Relaxed crystal structures

Nb2NiS5 (Cmcm), relaxed in r2SCAN+rVV10:
{"group": "Cmcm", "cell": {"a": 3.414, "b": 12.135, "c": 15.207}, "sites": [["Ni", "4c", 0, 0.2039, 0.25], ["Nb", "8f", 0, 0.274, 0.609], ["S", "4c", 0, 0.8231, 0.25], ["S", "8f", 0, 0.0883, 0.139], ["S", "8f", 0, 0.3547, 0.0474]]}

Nb2NiSe5 (Cmcm), relaxed in r2SCAN+rVV10:
{"group": "Cmcm", "cell": {"a": 3.479, "b": 12.899, "c": 15.729}, "sites": [["Ni", "4c", 0, 0.2057, 0.25], ["Nb", "8f", 0, 0.2746, 0.6101], ["Se", "4c", 0, 0.8286, 0.25], ["Se", "8f", 0, 0.0849, 0.1413], ["Se", "8f", 0, 0.3572, 0.047]]}

Ta2PdS5 (Cmcm), relaxed in r2SCAN+rVV10:
{"group": "Cmcm", "cell": {"a": 3.464, "b": 12.511, "c": 15.233}, "sites": [["Pd", "4c", 0, 0.1662, 0.25], ["Ta", "8f", 0, 0.2931, 0.6071], ["S", "4c", 0, 0.8012, 0.25], ["S", "8f", 0, 0.0693, 0.1152], ["S", "8f", 0, 0.3368, 0.0568]]}
